Relaxed structures from a DFT study of an O vacancy near the interface of amorphous Al2O3 on amorphous InGaZnO4

They can include metastable forms and reference structures, such as a clean host or a free molecule. Learned potentials proposed many of the starting structures, and made any amorphous part.

A reaction's end (Al52Ga20H2In20O157Zn20, charge +2), relaxed in r2SCAN:
271
Lattice="11 0 0 0 11 0 0 0 25.6374" pbc="T T T"
Ga 8.385 3.792 0.146
O 0.311 9.908 0.263
O 7.56 9.537 0.414
In 2.596 3.88 0.488
Zn 3.519 0.509 0.641
O 5.717 7.165 0.693
In 3.576 7.314 1.04
In 9.427 9.013 1.032
Ga 5.744 5.25 1.073
O 9.042 5.257 1.118
In 10.993 6.111 1.131
O 1.445 7.702 1.135
Zn 8.054 0.902 1.194
O 5.846 3.191 1.157
O 3.883 5.279 1.385
O 9.099 2.601 1.491
Zn 10.994 2.881 1.625
H 3.064 9.987 1.579
O 0.489 0.985 1.739
O 3.237 2.162 1.721
H 5.765 10.61 1.673
Zn 1.54 9.611 1.813
O 5.069 0.082 2.166
O 0.961 4.422 2.158
Ga 5.48 1.956 2.395
O 9.689 7.467 2.525
O 8.968 10.578 2.456
O 6.393 5.541 2.885
Zn 8.478 5.744 2.942
O 4.251 7.825 3.027
Ga 10.541 0.293 3.135
O 7.184 1.491 3.053
Zn 8.664 2.741 3.435
Ga 2.798 1.919 3.49
O 0.46 9.651 3.469
O 1.149 6.651 3.675
In 4.261 9.82 3.798
O 4.619 2.497 3.938
Ga 1.35 4.793 3.946
Ga 10.801 7.874 3.937
Zn 5.028 4.584 3.99
O 2.813 0.246 4.209
O 9.206 4.368 4.209
In 6.115 7.306 4.215
O 1.565 2.903 4.348
Zn 2.969 7.01 4.301
O 6.222 9.39 4.293
O 9.944 1.435 4.421
In 7.698 10.866 4.356
O 3.221 5.062 4.54
O 7.985 6.864 5.004
Zn 1.531 9.971 5.093
O 3.006 8.72 5.221
O 6.244 4.024 5.442
Ga 5.564 2.323 5.625
Zn 10.966 2.799 5.606
O 10.739 8.059 5.729
O 0.76 4.816 5.814
O 8.919 10.109 5.83
O 6.631 0.896 5.893
In 8.257 4.933 5.951
O 5.087 6.744 6.022
In 2.669 3.957 6.366
O 3.995 2.217 6.582
Zn 0.319 6.453 6.716
In 8.749 8.168 6.683
O 0.954 10.633 6.8
In 3.982 8.181 7.019
In 9.926 0.405 7.128
Zn 2.654 0.815 7.114
O 9.632 2.528 7.089
O 1.371 2.456 7.153
O 4.216 10.308 7.32
Zn 5.616 5.376 7.401
O 9.437 6.197 7.354
O 1.827 7.523 7.611
In 6.385 10.787 7.706
O 7.376 4.453 7.788
O 6.977 8.729 7.753
O 3.953 4.452 7.925
Ga 0.891 9.116 7.901
O 8.323 0.357 8.487
Ga 4.306 2.683 8.54
O 10.149 8.876 8.452
O 5.983 1.871 8.56
In 7.99 2.572 8.553
In 0.192 3.059 8.792
Zn 8.516 5.535 9.014
O 3.265 1.11 9.075
O 4.204 8.27 9.11
Ga 3.87 10.167 9.248
O 10.848 0.975 9.252
O 5.878 6.085 9.274
O 1.954 9.684 9.357
O 9.416 3.844 9.64
Zn 2.248 7.52 9.614
In 6.323 8.135 9.677
O 5.667 10.396 9.848
Zn 1.557 0.482 9.995
O 1.64 3.899 9.995
Ga 9.972 7.942 10.089
O 8.297 7.093 10.197
O 4.478 3.392 10.35
Ga 4.697 5.259 10.399
O 0.453 6.926 10.378
In 9.298 0.224 10.486
Zn 5.97 1.326 10.528
O 7.875 1.783 10.66
O 3.182 6.355 10.807
Ga 2.82 3.001 11.184
O 9.74 9.369 11.279
O 2.072 1.387 11.575
In 1.184 5.338 11.623
In 9.123 3.061 11.733
O 3.417 9.354 11.788
O 5.421 5.909 12.043
Zn 7.501 6.396 12
Ga 4.232 7.5 11.983
O 5.927 8.452 11.977
O 5.169 1.228 12.251
O 10.963 3.665 12.293
O 10.069 1.023 12.387
Zn 5.026 10.321 12.375
O 8.121 4.687 12.47
O 2.807 4.187 12.559
Ga 0.856 1.25 12.925
Ga 9.816 8.96 13.099
O 8.316 7.809 13.243
Ga 2.294 9.13 13.274
O 0.551 8.291 13.39
Zn 4.331 4.861 13.462
O 3.247 7.376 13.499
O 0.551 5.632 13.637
Ga 5.963 2.028 13.667
O 7.835 2.214 13.721
Ga 6.703 8.477 13.813
O 1.503 10.769 13.817
O 5.884 3.829 14.005
Al 0.042 4.011 14.102
Al 7.726 4.121 14.094
O 6.269 10.236 14.064
O 0.743 2.366 14.346
Al 0.644 7.012 14.638
O 9.534 10.037 14.561
In 9.321 1.151 14.822
O 9.401 3.826 14.875
O 7.448 5.64 15.058
O 3.105 9.282 15.065
O 5.727 7.659 15.239
O 4.13 5.731 15.329
Al 3.637 7.555 15.318
O 5.348 1.49 15.367
O 10.206 7.302 15.6
Al 1.924 10.488 15.565
O 1.975 6.806 15.728
Al 6.197 10.97 15.679
O 3.061 3.415 15.758
Al 5.818 5.769 15.858
O 0.679 4.272 15.984
Al 1.387 2.526 16.064
Al 2.456 5.074 16.053
Al 8.648 6.549 16.052
Al 9.836 9.048 16.051
O 7.843 0.359 16.23
O 2.242 1.017 16.28
O 8.184 8.317 16.326
O 0.482 9.723 16.346
Al 4.603 2.81 16.378
O 10.51 1.908 16.536
Al 9.79 3.612 16.699
O 5.74 4.163 16.778
O 5.542 9.799 16.808
Al 6.53 8.28 16.953
O 8.936 5.2 17.2
O 8.064 2.863 17.265
O 3.964 7.71 17.283
O 6.663 6.455 17.387
Al 7.274 4.386 17.639
O 2.755 10.215 17.725
Al 7.91 1.199 17.79
O 2.521 5.24 17.825
O 4.299 1.981 17.895
Al 4.203 9.352 17.863
O 1.551 2.619 18.035
Al 2.65 1.086 18.126
Al 1.01 9.633 18.058
Al 2.741 6.906 18.32
O 10.339 3.564 18.504
O 1.389 7.992 18.537
O 10.201 9.141 18.532
Al 10.894 1.828 18.637
O 6.492 0.583 18.653
Al 1.186 4.334 18.663
O 6.783 8.564 18.729
O 0.88 0.246 18.83
O 9.324 0.861 18.785
O 0.154 5.782 18.928
Al 9.482 5.091 19.24
Al 7.239 6.848 19.164
O 7.483 4.812 19.347
O 8.977 6.883 19.343
Al 10.727 7.488 19.268
Al 5.121 1.576 19.443
O 4.593 9.403 19.653
Al 9.505 10.334 19.653
Al 6.414 10.035 19.8
O 3.384 0.94 19.882
O 3.482 6.789 19.933
O 1.948 4.264 20.334
O 0.485 1.958 20.448
O 5.979 2.895 20.411
O 5.983 6.468 20.374
O 8.024 10.201 20.529
Al 0.998 0.24 20.717
Al 6.176 4.709 20.799
Al 4.862 7.823 20.751
O 5.629 0.436 20.906
O 2.112 9.81 20.865
O 9.789 4.717 20.962
O 0.147 7.539 20.993
Al 3.795 10.533 20.953
Al 2.983 5.522 21.055
O 10.476 10.397 21.083
Al 1.354 3.033 21.471
O 6.205 8.846 21.512
Al 6.584 1.791 21.741
O 4.412 4.638 21.655
Al 0.081 5.829 21.799
Al 1.709 8.202 21.761
O 3.642 8.256 22.033
O 1.852 6.321 22.145
Al 7.637 9.62 22.144
O 8.259 2.342 22.25
O 7.212 4.894 22.325
Al 8.894 4.197 22.416
O 2.746 2.467 22.496
O 1.028 0.497 22.55
O 0.521 4.03 22.627
O 3.937 10.941 22.77
Al 4.172 3.419 22.918
Al 10.662 10.238 22.859
O 9.104 9.093 22.998
O 7.125 0.13 23.106
O 5.648 2.443 23.118
O 9.826 6.016 23.059
Al 2.525 0.863 23.294
O 0.826 8.878 23.285
Al 8.475 1.363 23.741
Al 6.617 5.811 23.738
O 5.052 6.468 23.666
Al 4.21 7.96 23.653
Al 9.307 7.487 23.77
Al 5.412 10.864 23.802
O 9.978 0.483 24.194
O 9.374 3.694 24.176
Al 0.151 3.949 24.304
O 7.618 7.213 24.268
O 5.418 9.159 24.307
O 4.086 3.516 24.686
O 2.902 8.114 24.821
O 2.156 0.522 24.953
Al 5.714 2.611 25.017
Al 1.09 8.412 25.006
O 6.737 4.637 25.119
O 5.113 0.884 25.201
O 7.552 1.966 25.159
O 1.074 5.143 25.215
O 10.329 7.65 25.231
O 0.623 2.577 25.336
Al 6.603 8.28 25.304
Al 0.452 0.737 25.472

A reaction's end (Al52Ga20H2In20O157Zn20, charge +2), relaxed in r2SCAN:
271
Lattice="11 0 0 0 11 0 0 0 25.6374" pbc="T T T"
Ga 8.399 3.731 0.148
O 7.578 9.44 0.271
H 3.585 9.647 0.344
O 0.385 10.069 0.289
In 2.502 3.968 0.353
Zn 3.699 0.93 0.538
O 5.737 7.09 0.643
Zn 6.861 0.185 0.679
O 9.069 5.328 0.97
In 3.589 7.282 1.035
H 3.977 9.88 0.953
Ga 5.718 5.188 1.076
In 9.443 9.179 1.122
O 5.821 3.156 1.166
In 0.023 6.269 1.24
O 1.564 7.997 1.25
O 3.856 5.263 1.341
O 3.021 2.35 1.579
O 8.998 2.696 1.571
Zn 10.871 3.036 1.579
O 0.382 1.117 1.724
O 5.303 0.256 2.041
Zn 1.466 9.915 1.962
O 0.878 4.525 2.199
Ga 5.664 2.012 2.542
O 9.644 7.52 2.531
O 8.741 10.642 2.503
Zn 8.449 5.713 2.787
O 6.365 5.544 2.882
O 4.278 7.896 2.967
Ga 10.317 0.437 3.05
O 2.624 0.019 3.332
Ga 2.703 1.922 3.297
Zn 8.661 2.852 3.462
O 0.228 9.763 3.514
In 4.415 9.933 3.599
O 7.036 1.863 3.738
O 1.101 6.749 3.68
O 4.463 2.468 3.897
Zn 4.945 4.615 3.992
Ga 1.311 4.853 3.958
Ga 10.713 7.945 3.98
O 9.191 4.533 4.179
In 6.112 7.346 4.225
Zn 2.938 7.147 4.26
O 6.25 9.438 4.323
O 9.894 1.523 4.435
O 1.607 2.876 4.357
O 3.162 5.164 4.505
In 7.697 10.957 4.468
Zn 1.513 10.013 4.975
O 7.943 6.968 5.089
O 3.088 8.917 5.125
Ga 5.623 2.294 5.518
O 6.107 4.089 5.482
Zn 10.981 2.766 5.615
O 0.745 4.79 5.796
O 10.748 8.08 5.776
In 8.229 5.017 5.923
O 8.952 10.135 5.878
O 5.035 6.784 5.989
O 6.6 0.864 6.065
In 2.694 3.885 6.27
O 4.024 2.164 6.539
Zn 0.314 6.432 6.695
In 8.74 8.208 6.732
O 1.001 10.644 6.73
In 3.981 8.248 6.978
O 9.656 2.502 7.125
In 9.943 0.385 7.204
Zn 2.659 0.811 7.181
O 1.381 2.446 7.151
Zn 5.575 5.33 7.329
O 9.446 6.221 7.366
O 4.187 10.324 7.395
O 1.859 7.531 7.548
O 7.39 4.45 7.743
O 6.964 8.752 7.804
Ga 0.904 9.11 7.821
In 6.347 10.8 7.828
O 3.91 4.426 7.88
O 10.171 8.909 8.439
O 8.315 0.353 8.549
In 7.982 2.573 8.539
Ga 4.293 2.679 8.501
O 5.974 1.897 8.623
In 0.189 3.058 8.778
Zn 8.511 5.529 8.993
O 3.246 1.133 9.11
O 4.199 8.253 9.104
O 5.863 6.043 9.23
O 10.84 0.972 9.271
O 1.927 9.672 9.327
Ga 3.837 10.138 9.314
O 9.409 3.85 9.636
Zn 2.242 7.495 9.563
In 6.303 8.081 9.673
O 5.611 10.417 9.948
Zn 1.539 0.459 10.006
O 1.622 3.891 9.999
Ga 9.976 7.951 10.064
O 8.299 7.087 10.188
O 4.459 3.39 10.335
O 0.449 6.916 10.345
Ga 4.682 5.25 10.375
In 9.268 0.242 10.518
Zn 5.925 1.438 10.566
O 7.855 1.812 10.686
O 3.165 6.347 10.791
Ga 2.809 2.982 11.169
O 9.737 9.369 11.265
O 2.051 1.374 11.582
In 1.181 5.33 11.607
In 9.118 3.09 11.715
O 3.408 9.355 11.76
O 5.408 5.902 12.018
Zn 7.5 6.397 11.991
Ga 4.214 7.493 11.963
O 5.918 8.432 11.973
O 5.132 1.245 12.279
O 10.957 3.657 12.298
Zn 5.072 10.323 12.267
O 10.048 1.025 12.417
O 2.798 4.17 12.55
O 8.111 4.695 12.485
Ga 0.841 1.25 12.932
Ga 9.812 8.953 13.076
O 8.307 7.807 13.241
Ga 2.302 9.148 13.264
Zn 4.322 4.854 13.441
O 0.553 8.294 13.369
O 3.247 7.39 13.492
O 0.563 5.621 13.628
Ga 5.943 2.03 13.686
O 7.812 2.219 13.745
Ga 6.688 8.475 13.802
O 1.486 10.766 13.829
O 5.867 3.835 14.023
Al 0.032 4.008 14.102
Al 7.716 4.112 14.101
O 6.272 10.235 14.051
O 0.717 2.357 14.361
O 9.528 10.039 14.534
Al 0.652 7.013 14.609
In 9.318 1.159 14.811
O 9.395 3.828 14.881
O 7.441 5.628 15.071
O 3.084 9.277 15.075
O 5.728 7.651 15.242
O 4.117 5.726 15.324
Al 3.627 7.551 15.311
O 5.342 1.483 15.385
O 10.203 7.298 15.555
Al 1.894 10.474 15.576
O 1.964 6.803 15.721
Al 6.2 10.962 15.667
O 3.045 3.406 15.77
Al 5.806 5.755 15.856
O 0.665 4.272 15.992
Al 2.44 5.07 16.049
Al 8.658 6.537 16.034
Al 9.825 9.038 15.996
Al 1.369 2.522 16.076
O 7.845 0.355 16.23
O 2.209 1.003 16.294
O 8.194 8.302 16.337
Al 4.592 2.805 16.385
O 0.448 9.713 16.372
O 10.5 1.917 16.563
Al 9.787 3.623 16.71
O 5.729 4.157 16.795
O 5.543 9.793 16.802
Al 6.529 8.268 16.946
O 8.947 5.214 17.203
O 8.062 2.868 17.267
O 3.956 7.709 17.27
O 6.655 6.439 17.399
Al 7.281 4.398 17.633
O 2.731 10.197 17.738
Al 7.905 1.2 17.788
O 2.491 5.245 17.822
Al 4.194 9.351 17.845
O 4.275 1.962 17.892
O 1.537 2.618 18.047
Al 2.625 1.072 18.129
Al 0.986 9.618 18.088
Al 2.74 6.907 18.311
O 10.325 3.578 18.54
Al 10.882 1.835 18.641
O 1.378 7.969 18.561
O 10.221 9.136 18.623
O 6.489 0.572 18.66
Al 1.187 4.329 18.687
O 6.782 8.555 18.724
O 0.866 0.251 18.849
O 9.311 0.873 18.802
O 0.163 5.764 19.061
Al 7.248 6.849 19.159
Al 9.478 5.086 19.313
Al 10.726 7.487 19.337
Al 5.098 1.548 19.425
O 7.504 4.786 19.354
O 8.978 6.872 19.382
O 4.591 9.391 19.641
Al 9.512 10.356 19.68
Al 6.417 10.02 19.799
O 3.374 0.908 19.881
O 3.526 6.775 19.899
O 1.995 4.239 20.324
O 5.971 2.871 20.369
O 6.006 6.455 20.372
O 0.476 1.978 20.469
O 8.026 10.179 20.526
Al 0.985 0.256 20.735
Al 4.879 7.812 20.726
Al 6.166 4.689 20.761
O 5.618 0.404 20.915
O 2.073 9.796 20.863
Al 3.759 10.486 20.94
Al 3.012 5.516 21.018
O 9.742 4.762 21.086
O 0.117 7.546 21.072
O 10.455 10.441 21.128
Al 1.381 3.039 21.484
O 6.223 8.826 21.505
O 4.435 4.632 21.629
Al 6.563 1.76 21.685
Al 1.701 8.211 21.794
Al 0.142 5.825 21.851
O 3.663 8.284 22.006
O 1.921 6.352 22.107
Al 7.689 9.551 22.13
O 8.255 2.212 22.183
Al 8.792 3.957 22.338
O 7.206 4.809 22.285
O 2.789 2.446 22.448
O 1.048 0.507 22.564
O 0.631 4.088 22.636
O 3.907 10.915 22.762
Al 4.194 3.403 22.879
Al 10.68 10.256 22.893
O 9.145 9.046 23.018
O 7.157 0.043 23.104
O 5.677 2.444 23.065
Al 2.535 0.889 23.296
O 0.859 8.92 23.337
O 10.221 6.05 23.36
O 5.116 6.454 23.624
Al 4.21 7.906 23.616
Al 8.463 1.295 23.741
Al 6.657 5.732 23.704
Al 5.429 10.778 23.666
Al 9.423 7.488 23.873
O 9.296 3.725 24.082
O 9.998 0.501 24.176
Al 0.017 4.333 24.245
O 7.699 7.109 24.22
O 5.432 9.102 24.26
O 4.096 3.472 24.649
O 2.912 8.069 24.797
O 2.194 0.691 24.989
Al 5.803 2.688 24.958
O 5.279 0.836 25.09
O 7.545 1.933 25.121
O 6.699 4.538 25.076
Al 1.129 8.536 25.085
Al 6.613 8.149 25.206
O 0.528 2.803 25.288
O 1.083 5.361 25.268
O 10.361 7.811 25.369
Al 0.443 0.922 25.462

A reaction's end (Al52Ga20H2In20O157Zn20, charge +2), relaxed in r2SCAN:
271
Lattice="11 0 0 0 11 0 0 0 25.6374" pbc="T T T"
Ga 8.296 3.695 0.314
O 7.61 9.432 0.255
O 0.36 9.919 0.258
In 2.537 3.817 0.492
Zn 7.001 0.243 0.585
Zn 3.559 0.545 0.7
O 5.703 7.112 0.669
In 3.53 7.194 0.888
In 9.473 9.075 1.036
Ga 5.746 5.224 1.101
O 8.984 5.264 1.094
In 10.957 6.13 1.123
O 1.463 7.727 1.1
O 5.946 3.215 1.224
O 3.873 5.215 1.354
Zn 10.919 2.894 1.648
O 0.424 0.997 1.729
O 3.083 2.135 1.709
O 9.024 2.603 1.661
H 3.224 10.138 1.663
Zn 1.671 9.643 1.776
O 0.919 4.452 2.156
O 6.093 0.311 2.291
O 9.686 7.47 2.494
Ga 5.973 2.085 2.619
O 8.953 10.466 2.552
O 6.405 5.553 2.923
O 4.21 7.717 2.898
H 4.524 8.636 2.925
Zn 8.502 5.734 2.961
Ga 10.497 0.263 3.107
O 0.534 9.661 3.404
Ga 2.88 1.972 3.506
Zn 8.9 2.771 3.582
O 1.154 6.739 3.628
O 4.658 2.598 3.877
Ga 1.409 4.893 3.903
Ga 10.787 7.931 3.896
O 7.216 2.018 4.034
Zn 5.028 4.608 4.008
In 7.423 10.782 4.015
O 5.96 9.27 4.232
O 9.384 4.484 4.271
Zn 2.923 7.174 4.283
In 6.096 7.236 4.341
O 1.705 3.044 4.389
O 2.822 0.391 4.457
O 10.216 1.4 4.524
O 3.269 5.235 4.499
O 7.99 6.859 5.056
Zn 1.503 9.979 5.06
In 4.461 10.355 5.166
O 3.003 8.754 5.338
Ga 5.701 2.348 5.52
Zn 0.035 3.069 5.603
O 6.185 4.135 5.595
O 10.721 8.177 5.693
O 8.632 10.14 5.65
O 6.121 0.555 5.793
O 0.867 4.979 5.794
In 8.346 4.916 6.009
O 5.074 6.745 6.121
In 2.763 4.052 6.298
O 4.023 2.253 6.522
In 9.8 0.586 6.59
Zn 0.316 6.556 6.719
In 8.747 8.23 6.657
O 0.86 10.732 6.748
O 9.537 2.709 6.895
Zn 2.429 1.043 7.075
O 1.34 2.667 7.16
In 3.83 7.965 7.179
O 4.304 10.125 7.278
Zn 5.671 5.306 7.389
O 9.477 6.258 7.369
O 1.736 7.609 7.694
In 6.514 10.774 7.761
O 3.96 4.467 7.946
O 7.441 4.494 7.854
O 7.07 8.744 7.852
Ga 0.818 9.26 7.918
O 8.482 0.457 8.275
O 6.054 1.879 8.482
In 8.073 2.606 8.538
Ga 4.359 2.674 8.459
O 10.114 8.898 8.483
O 3.275 1.095 8.939
In 0.26 3.132 8.869
Zn 8.59 5.561 9.033
O 5.821 6.118 9.238
O 4.172 8.309 9.216
Ga 3.886 10.206 9.176
O 10.961 1.097 9.307
O 1.948 9.748 9.342
O 9.473 3.861 9.655
Zn 2.167 7.654 9.75
In 6.318 8.119 9.714
O 5.669 10.454 9.81
Zn 1.626 0.535 10.04
O 1.726 3.923 10.051
Ga 9.948 7.934 10.093
O 8.288 7.069 10.23
O 4.528 3.364 10.312
In 9.412 0.21 10.353
Ga 4.666 5.26 10.355
O 0.431 6.94 10.442
Zn 6.013 1.367 10.508
O 7.94 1.724 10.581
O 3.156 6.362 10.805
Ga 2.901 3.007 11.222
O 9.718 9.376 11.257
O 2.184 1.381 11.626
In 9.153 2.989 11.741
In 1.215 5.333 11.652
O 3.378 9.347 11.806
O 5.426 5.911 12.005
Zn 7.511 6.347 12.009
Ga 4.217 7.499 11.972
O 5.898 8.475 11.957
O 5.197 1.232 12.226
O 10.118 0.999 12.33
O 10.986 3.645 12.291
O 8.138 4.633 12.447
Zn 4.989 10.334 12.36
O 2.851 4.19 12.589
Ga 0.883 1.24 12.917
Ga 9.799 8.961 13.071
O 8.296 7.804 13.222
Ga 2.275 9.114 13.296
O 0.529 8.277 13.397
Zn 4.377 4.88 13.457
O 3.246 7.355 13.498
O 0.545 5.612 13.646
Ga 5.971 2.008 13.667
O 7.849 2.176 13.696
Ga 6.684 8.474 13.791
O 1.491 10.754 13.835
O 5.907 3.812 13.993
Al 0.042 3.986 14.1
Al 7.74 4.096 14.079
O 6.237 10.227 14.056
O 0.738 2.341 14.349
O 9.517 10.027 14.538
Al 0.624 6.995 14.644
In 9.323 1.133 14.832
O 9.399 3.79 14.867
O 7.451 5.62 15.039
O 3.082 9.253 15.079
O 5.72 7.64 15.223
O 4.128 5.708 15.329
Al 3.628 7.528 15.315
O 5.343 1.478 15.364
O 10.184 7.281 15.6
Al 1.909 10.465 15.589
O 1.963 6.78 15.724
Al 6.183 10.951 15.675
O 3.052 3.392 15.766
Al 5.82 5.742 15.845
O 0.666 4.248 15.984
Al 2.447 5.05 16.05
Al 9.813 9.031 16.019
Al 1.381 2.506 16.067
Al 8.623 6.533 16.063
O 7.832 0.33 16.224
O 2.238 1 16.285
O 8.169 8.31 16.32
Al 4.589 2.783 16.39
O 0.448 9.707 16.354
O 10.507 1.884 16.54
Al 9.787 3.588 16.693
O 5.733 4.138 16.769
O 5.519 9.777 16.797
Al 6.512 8.261 16.941
O 8.058 2.827 17.247
O 8.924 5.169 17.191
O 3.95 7.679 17.276
O 6.669 6.432 17.364
Al 7.268 4.344 17.628
O 2.722 10.186 17.71
Al 7.891 1.168 17.788
O 2.505 5.213 17.822
Al 4.175 9.327 17.844
O 4.288 1.959 17.91
O 1.536 2.6 18.038
Al 2.63 1.066 18.133
Al 0.978 9.608 18.069
Al 2.72 6.88 18.314
O 10.321 3.543 18.502
O 1.371 7.968 18.544
O 6.473 0.553 18.646
Al 10.874 1.806 18.633
O 10.19 9.12 18.569
Al 1.168 4.314 18.662
O 6.752 8.528 18.719
O 0.861 0.229 18.828
O 9.306 0.838 18.781
O 0.136 5.764 18.912
Al 9.465 5.071 19.219
Al 7.214 6.814 19.153
O 7.47 4.765 19.334
O 8.952 6.856 19.325
Al 10.703 7.464 19.273
Al 5.107 1.542 19.463
O 4.556 9.364 19.629
Al 9.475 10.319 19.665
Al 6.381 9.999 19.79
O 3.339 0.915 19.883
O 3.461 6.746 19.924
O 1.911 4.248 20.345
O 5.954 6.41 20.348
O 0.453 1.941 20.445
O 5.984 2.825 20.456
O 7.988 10.185 20.522
Al 0.973 0.223 20.714
Al 4.845 7.784 20.712
Al 6.161 4.645 20.786
O 5.567 0.374 20.883
O 2.071 9.782 20.852
Al 3.761 10.496 20.936
O 9.773 4.732 20.951
O 0.105 7.501 21.007
Al 2.966 5.493 21.06
O 10.442 10.396 21.094
Al 1.321 3.008 21.476
O 6.19 8.788 21.484
O 4.394 4.603 21.666
Al 6.601 1.673 21.809
Al 0.066 5.8 21.806
Al 1.671 8.187 21.754
O 3.62 8.241 21.989
Al 7.594 9.617 22.144
O 8.275 2.35 22.24
O 1.832 6.298 22.15
O 7.196 4.867 22.306
Al 8.877 4.196 22.386
O 1.007 0.491 22.543
O 2.714 2.464 22.503
O 0.46 3.987 22.633
O 3.877 10.919 22.767
Al 4.157 3.378 22.928
Al 10.62 10.252 22.869
O 7.004 0.111 23.021
O 9.067 9.078 23.006
O 5.621 2.396 23.137
O 9.819 5.933 23.119
Al 2.489 0.862 23.299
O 0.788 8.878 23.269
Al 4.195 7.949 23.598
Al 6.582 5.749 23.72
O 5.029 6.453 23.672
Al 5.363 10.836 23.742
Al 8.726 1.717 23.847
Al 9.288 7.46 23.765
O 10.02 0.532 24.214
O 9.333 3.529 24.212
O 7.601 7.137 24.226
Al 0.111 3.975 24.32
O 5.397 9.132 24.283
O 4.07 3.449 24.711
O 2.872 8.1 24.744
O 2.182 0.579 24.975
Al 5.734 2.643 25.023
Al 1.07 8.421 24.985
O 6.69 4.563 25.086
O 5.19 0.804 25.248
O 7.521 1.94 25.157
O 1.048 5.171 25.207
O 10.309 7.668 25.225
Al 6.571 8.187 25.234
O 0.611 2.617 25.362
Al 0.468 0.761 25.504
